Relaxed structures: Sn(100) on Ta-ended Ta2N(0001) (ε-Fe2N structure)

The metal film is strained to fit the substrate, and the learned potential PET-MAD placed it. DFT then relaxed the substrate's upper half and the film's two nearest planes, with the rest of the film rigid.

The strained film alone (48 Sn atoms), relaxed in r2SCAN+rVV10:
48
Lattice="7.9184 4.5717 0 -10.5579 9.1434 0 0 0 30.5673" pbc="T T F"
Sn 5.57 3.566 16.061
Sn 1.469 4.515 16.095
Sn -4.415 4.861 16.097
Sn 4.055 6.349 16.091
Sn -2.962 7.528 16.116
Sn -5.869 8.341 16.187
Sn 0.569 10.215 16.165
Sn -2.526 10.852 16.178
Sn -7.387 10.956 16.152
Sn 0.031 7.175 16.277
Sn -0.98 2.663 16.384
Sn -9.873 9.277 16.744
Sn 5.154 3.107 18.99
Sn -1.424 4.144 19.007
Sn -4.592 5.029 19.016
Sn 3.857 6.377 19.03
Sn -2.342 7.368 19.03
Sn -0.839 1.066 19.132
Sn 1.64 4.248 19.054
Sn 0.801 7.571 19.117
Sn -5.756 8.233 19.134
Sn -8.023 10.348 19.099
Sn -3.013 10.345 19.056
Sn 0.084 10.545 19.075
Sn -0.44 0.829 22.036
Sn 4.289 2.924 22.036
Sn 1.21 3.686 22.036
Sn -1.87 4.448 22.036
Sn -4.949 5.21 22.036
Sn 4.399 6.162 22.036
Sn 1.32 6.924 22.036
Sn -1.76 7.686 22.036
Sn -4.839 8.448 22.036
Sn -7.918 9.21 22.036
Sn -0.11 10.543 22.036
Sn -3.189 11.305 22.036
Sn 1.98 3.496 24.97
Sn -1.1 4.257 24.97
Sn -4.179 5.019 24.97
Sn 6.709 5.591 24.97
Sn 3.629 6.353 24.97
Sn 0.55 7.115 24.97
Sn -2.53 7.877 24.97
Sn -5.609 8.639 24.97
Sn -8.688 9.4 24.97
Sn 0.66 10.353 24.97
Sn -2.419 11.115 24.97
Sn -5.499 11.877 24.97

The substrate's slab alone (30 N and 60 Ta atoms), relaxed in r2SCAN+rVV10:
90
Lattice="7.9184 4.5717 0 -10.5579 9.1434 0 0 0 30.5673" pbc="T T F"
N 2.64 1.524 5.5
N 0.001 3.048 5.5
N 5.28 3.048 5.5
N -5.279 6.095 5.5
N 0 6.095 5.5
N 5.279 6.095 5.5
N -7.918 7.62 5.5
N -2.639 7.62 5.5
N 2.64 7.62 5.5
N -2.639 10.667 5.5
Ta 0.903 1.564 6.427
Ta -1.736 3.007 6.427
Ta 3.543 3.007 6.427
Ta -4.445 4.572 6.427
Ta 0.834 4.572 6.427
Ta 6.113 4.572 6.427
Ta -7.015 6.136 6.427
Ta -1.736 6.136 6.427
Ta 3.543 6.136 6.427
Ta -4.375 7.578 6.427
Ta 0.903 7.578 6.427
Ta -7.084 9.143 6.427
Ta -1.805 9.143 6.427
Ta -4.376 10.707 6.427
Ta -1.736 12.15 6.427
N 0 0 7.675
N -2.639 4.571 7.675
N 2.64 4.571 7.675
N -5.279 9.143 7.675
N 0 9.143 7.675
Ta -0.879 1.523 8.859
Ta -3.519 3.049 8.859
Ta 1.76 3.049 8.859
Ta -0.881 4.572 8.859
Ta 4.398 4.572 8.859
Ta -3.519 6.095 8.859
Ta 1.76 6.095 8.859
Ta -6.158 7.62 8.859
Ta -0.879 7.62 8.859
Ta -8.799 9.143 8.859
Ta -3.52 9.143 8.859
Ta 1.759 9.143 8.859
Ta -6.158 10.667 8.859
Ta -0.88 10.667 8.859
Ta -3.519 12.192 8.859
N 2.639 1.524 10.122
N 0 3.047 10.121
N 5.279 3.047 10.121
N -5.279 6.096 10.122
N 0 6.096 10.122
N 5.279 6.096 10.122
N -7.919 7.619 10.121
N -2.64 7.619 10.121
N 2.639 7.619 10.121
N -2.64 10.668 10.122
Ta 0.874 1.512 11.361
Ta -1.765 3.058 11.36
Ta 3.514 3.058 11.36
Ta -4.387 4.572 11.357
Ta 0.892 4.572 11.357
Ta 6.171 4.572 11.357
Ta -1.766 6.084 11.361
Ta 3.513 6.084 11.361
Ta -4.405 7.63 11.36
Ta 0.874 7.63 11.36
Ta -7.026 9.143 11.357
Ta -1.747 9.143 11.357
Ta -4.405 10.656 11.361
Ta 0.874 10.656 11.361
Ta -1.765 12.201 11.36
N -2.642 4.569 12.604
N 2.636 4.57 12.604
N 7.915 4.57 12.604
N -5.282 9.141 12.604
N -0.003 9.141 12.604
Ta -0.928 1.589 13.726
Ta 1.71 2.97 13.719
Ta -0.803 4.568 13.729
Ta 4.476 4.568 13.729
Ta -3.567 6.161 13.726
Ta 1.712 6.161 13.726
Ta -6.208 7.541 13.719
Ta -0.929 7.541 13.719
Ta 4.349 7.541 13.719
Ta -8.722 9.14 13.729
Ta -3.442 9.14 13.729
Ta 1.836 9.14 13.729
Ta -6.207 10.733 13.726
Ta -0.928 10.733 13.726
Ta -3.569 12.113 13.719

The strained film alone (48 Sn atoms), relaxed in r2SCAN+rVV10:
48
Lattice="7.9184 4.5717 0 -10.5579 9.1434 0 0 0 30.5673" pbc="T T F"
Sn 0.144 0.96 16.216
Sn 3.953 3.292 16.217
Sn 0.874 4.054 16.217
Sn -2.205 4.816 16.217
Sn -5.285 5.578 16.217
Sn 4.983 6.294 16.216
Sn 1.904 7.056 16.216
Sn -1.175 7.818 16.216
Sn -4.255 8.58 16.216
Sn -7.334 9.342 16.216
Sn -0.446 10.911 16.217
Sn -3.525 11.673 16.217
Sn -1.388 1.339 18.876
Sn 2.395 3.659 18.877
Sn -0.684 4.421 18.877
Sn -3.763 5.183 18.877
Sn -6.843 5.944 18.877
Sn 3.451 6.673 18.876
Sn 0.372 7.435 18.876
Sn -2.707 8.197 18.876
Sn -5.787 8.959 18.876
Sn -8.866 9.721 18.876
Sn -2.004 11.278 18.877
Sn -5.083 12.04 18.877
Sn -0.318 1.075 21.761
Sn 4.411 3.171 21.761
Sn 1.332 3.933 21.761
Sn -1.748 4.695 21.761
Sn -4.827 5.457 21.761
Sn 4.521 6.409 21.761
Sn 1.442 7.171 21.761
Sn -1.638 7.933 21.761
Sn -4.717 8.695 21.761
Sn -7.797 9.457 21.761
Sn 0.012 10.79 21.761
Sn -3.067 11.552 21.761
Sn -1.088 1.266 24.694
Sn 2.101 3.742 24.694
Sn -0.978 4.504 24.694
Sn -4.057 5.266 24.694
Sn 3.751 6.599 24.694
Sn 0.672 7.361 24.694
Sn -2.408 8.123 24.694
Sn -5.487 8.885 24.694
Sn -8.566 9.647 24.694
Sn 0.782 10.6 24.694
Sn -2.298 11.362 24.694
Sn -5.377 12.124 24.694
